Relaxed structures from a DFT study of the aqueous oxidation of the Si-Ge bond of SiH2(GeH3)-GeH3 (a cluster model of SiGe) by ClO⁻; 3 further explicit waters

They can include metastable forms and fragments. Learned potentials proposed many of the starting structures.

The reactants' complex (1 Cl, 2 Ge, 14 H, 4 O and 1 Si atoms, charge -1, singlet), relaxed in B3LYP-D4 in a continuum of water:
22
pbc="F F F"
Ge -1.631 0.879 -1.707
Si -0.387 -1.157 -1.582
Ge 1.959 -0.781 -1.831
O -0.303 0.394 2.26
Cl -0.322 0.857 3.899
O 1.28 2.172 1.041
O 1.552 -1.51 2.016
O -2.791 -0.35 1.673
H -3.147 0.606 -1.591
H -1.373 1.564 -3.066
H -1.233 1.86 -0.59
H -0.837 -2.049 -2.687
H -0.657 -1.856 -0.3
H 2.243 0.024 -3.116
H 2.73 -2.116 -1.919
H 2.534 0.011 -0.638
H 0.676 1.511 1.484
H 1.684 1.674 0.315
H 0.853 -0.801 2.108
H 2.15 -1.17 1.334
H -3.124 0.288 1.025
H -1.858 -0.049 1.873

The products' complex (1 Cl, 2 Ge, 14 H, 4 O and 1 Si atoms, charge -1, singlet), relaxed in B3LYP-D4 in a continuum of water:
22
pbc="F F F"
Ge -2.767 -0.345 -0.076
Si -1.123 1.273 0.55
Ge 0.868 0.255 2.793
O 0.265 0.522 1.073
Cl 2.589 -1.256 -2.631
O 0.695 -2.033 -0.197
O 2.535 1.153 -0.551
O -0.208 0.081 -3.24
H -4.133 0.338 -0.305
H -2.937 -1.402 1.036
H -2.386 -1.084 -1.376
H -0.771 2.143 -0.6
H -1.656 2.129 1.645
H 2.221 -0.431 2.594
H -0.179 -0.635 3.477
H 0.966 1.65 3.425
H 0.553 -1.162 0.223
H 1.297 -1.839 -0.949
H 1.76 0.935 0.004
H 2.582 0.417 -1.2
H 0.658 -0.351 -3.058
H -0.828 -0.357 -2.637

An intermediate (1 Cl, 2 Ge, 14 H, 4 O and 1 Si atoms, charge -1, singlet), relaxed in B3LYP-D4 in a continuum of water:
22
pbc="F F F"
Ge -0.04 1.583 -0.407
Si 1.223 -0.421 -0.884
Ge 2.734 0.826 -2.466
O -0.009 -1.25 0.351
Cl 0.212 -2.951 0.635
O -2.721 -1.127 -0.111
O -0.227 -0.288 2.922
O -2.993 -0.894 2.705
H -0.61 2.123 -1.742
H 0.939 2.662 0.115
H -1.217 1.518 0.593
H 0.809 -1.378 -1.948
H 2.371 -0.848 -0.035
H 3.575 2.001 -1.867
H 3.83 -0.091 -3.108
H 2.061 1.485 -3.715
H -1.737 -1.135 -0.018
H -2.918 -0.268 -0.513
H -0.088 -0.582 1.989
H -0.122 0.675 2.889
H -2.058 -0.659 2.888
H -3.012 -0.98 1.727
